Relaxed point defects in Hf6C5 (C2/m)

Each is one defect in a periodic cell, named by the atoms that it adds and removes. Nearby atoms may have rearranged, and its site needn't be the most stable one. Unless it was free, the lattice is the bulk crystal's, which may come from another functional.

One interstitial N atom (C30Hf36N), relaxed in r2SCAN with the lattice free:
67
Lattice="0 9.8351 0 8.5243 -4.9176 0.0108 0.9672 4.9176 -10.7145" pbc="T T T"
Hf 2.007 9.838 -9.462
Hf 7.558 3.205 -9.418
Hf 4.838 4.921 -9.45
Hf 1.863 6.633 -9.423
Hf 7.558 6.636 -9.418
Hf 4.718 8.135 -9.418
Hf 7.677 9.838 -9.43
Hf 4.718 11.541 -9.418
Hf 1.863 13.043 -9.423
C 2.862 8.199 -8.05
C 2.862 11.478 -8.05
C 8.548 1.643 -8.046
C 5.7 3.28 -8.044
C 5.7 6.561 -8.044
C 8.548 8.198 -8.046
Hf 6.691 1.719 -6.672
Hf 3.862 3.208 -6.678
Hf 0.886 4.921 -6.651
Hf 6.571 4.921 -6.66
Hf 3.862 6.633 -6.678
Hf 1.006 8.135 -6.683
Hf 6.691 8.122 -6.672
Hf 1.006 11.541 -6.683
Hf 3.717 9.838 -6.639
C 7.589 0.003 -5.363
C 4.75 1.645 -5.383
C 1.91 3.267 -5.371
C 7.595 3.267 -5.365
C 4.748 4.921 -5.375
C 1.91 6.574 -5.371
C 7.595 6.574 -5.365
C 4.75 8.196 -5.383
C 1.922 9.838 -5.375
Hf 5.773 0.003 -4.088
Hf 2.811 1.708 -4.05
Hf 2.927 4.921 -4.1
Hf 2.811 8.133 -4.05
Hf 8.499 -1.695 -4.045
Hf 8.499 1.701 -4.045
Hf 5.689 3.276 -3.999
Hf 8.555 4.921 -4.033
Hf 5.689 6.565 -3.999
C 6.641 -1.635 -2.688
C 0.961 1.644 -2.694
C 6.641 1.641 -2.688
C 3.796 3.279 -2.692
N 6.641 4.921 -2.688
C 3.796 6.562 -2.692
C 0.961 8.197 -2.694
Hf 7.592 -3.27 -1.377
Hf 7.592 3.276 -1.377
Hf 4.783 -1.695 -1.33
Hf 1.83 0.003 -1.286
Hf 7.508 0.003 -1.287
Hf 4.783 1.701 -1.33
Hf 1.945 3.215 -1.336
Hf 4.726 4.921 -1.343
Hf 1.945 6.626 -1.336
C 5.686 -3.261 -0.01
C 0.009 0.003 -0.012
C 5.692 0.003 -0.012
C 2.847 1.657 -0.015
C 0.007 3.279 -0.003
C 5.686 3.267 -0.01
C 2.835 4.921 -0.011
C 0.007 6.562 -0.003
C 2.847 8.184 -0.015
